Relaxed point defects in Sc2TeS (R3m)

Each is one defect in a periodic cell, named by the atoms that it adds and removes. Nearby atoms may have rearranged, and its site needn't be the most stable one. Unless it was free, the lattice is the bulk crystal's, which may come from another functional.

One Sc vacancy (S12Sc23Te12), relaxed in r2SCAN:
47
Lattice="-7.6184 2.1992 -6.7215 -1.9046 -7.6973 -6.7215 7.6184 4.3985 26.8861" pbc="T T T"
S -3.804 -6.602 -8.033
S -5.708 -3.295 -8.045
S -7.62 0.007 -8.033
Sc -7.606 -4.391 -6.73
Sc -3.803 -4.432 -6.719
Sc -5.74 -1.077 -6.719
Te -3.803 -2.196 -4.767
Te -1.908 -5.519 -4.74
Te -5.734 1.107 -4.74
Sc -3.785 -4.387 -2.765
Sc -5.692 -1.084 -2.765
S -1.907 -5.487 -1.302
S -3.789 -2.188 -1.323
S -5.705 1.092 -1.302
Sc -5.705 -3.294 -0.016
Sc -1.883 -3.266 0.013
Sc -3.77 0.002 0.013
Te 0.001 -4.399 1.968
Te -1.884 -1.088 1.989
Te -3.809 2.2 1.968
Sc 0.012 0.007 3.945
Sc -1.93 -3.278 3.957
Sc -3.803 -0.032 3.957
S -0.008 -4.397 5.395
S -1.904 -1.099 5.414
S -3.812 2.192 5.395
Sc 0.002 -2.203 6.723
Sc -1.907 1.103 6.723
Te 1.9 -3.303 8.679
Te 0.004 0.002 8.687
Te -1.91 3.297 8.679
Sc -0.021 -2.19 10.698
Sc -1.907 1.077 10.698
Sc 1.91 1.103 10.688
S 1.888 -3.295 12.121
S -0.012 -0.007 12.137
S -1.91 3.283 12.121
Sc 1.871 -1.098 13.44
Sc -0.015 2.169 13.44
Te 3.805 -2.2 15.401
Te 1.905 1.1 15.401
Te -0.003 4.395 15.401
Sc 1.88 -1.115 17.393
Sc -0.026 2.186 17.393
Sc 3.808 2.199 17.417
Sc 5.699 3.29 20.158
Sc 5.741 3.315 24.148

One S vacancy (S11Sc24Te12), relaxed in r2SCAN:
47
Lattice="-7.6184 2.1992 -6.7215 -1.9046 -7.6973 -6.7215 7.6184 4.3985 26.8861" pbc="T T T"
S -3.824 -6.591 -8.051
S -7.62 -0.016 -8.051
S -5.713 -3.299 -8.026
Te -1.888 -5.509 -4.775
Te -3.806 -2.197 -4.759
Te -5.715 1.12 -4.775
Sc -3.801 -4.405 -2.749
Sc -5.715 -1.089 -2.749
S -1.904 -5.502 -1.312
S -3.812 -2.201 -1.316
S -5.717 1.102 -1.312
Sc -1.9 -3.296 -0.002
Sc -3.804 0.002 -0.002
Te -1.889 -1.09 1.945
Te 0.007 -4.396 1.961
Te -3.803 2.204 1.961
Sc -1.903 -3.322 3.967
Sc -3.828 0.012 3.967
Sc 0.006 0.003 3.963
S 0.01 -4.381 5.401
S -1.906 -1.101 5.399
S -3.79 2.199 5.401
Sc 0.001 -2.193 6.734
Sc -1.898 1.097 6.734
Sc 1.899 1.097 6.729
Te 1.898 -3.306 8.682
Te -1.914 3.297 8.682
Te 0.002 0.001 8.76
Sc -0.005 -2.199 10.686
Sc -1.907 1.096 10.686
Sc 1.908 1.101 10.692
S 1.905 -3.307 12.118
S -1.912 3.304 12.118
Sc -1.896 -1.095 13.389
Sc 1.892 -1.091 13.393
Sc 0.001 2.184 13.393
Sc 3.781 2.183 13.439
Te 3.793 -2.185 15.386
Te 1.887 1.089 15.389
Te 0.004 4.377 15.386
Sc 1.896 -1.098 17.41
Sc -0.003 2.191 17.41
Sc 3.805 2.197 17.421
Sc 3.835 -0.014 20.16
Sc 1.905 3.328 20.16
Sc 5.706 3.295 20.159
Sc 5.738 3.313 24.127
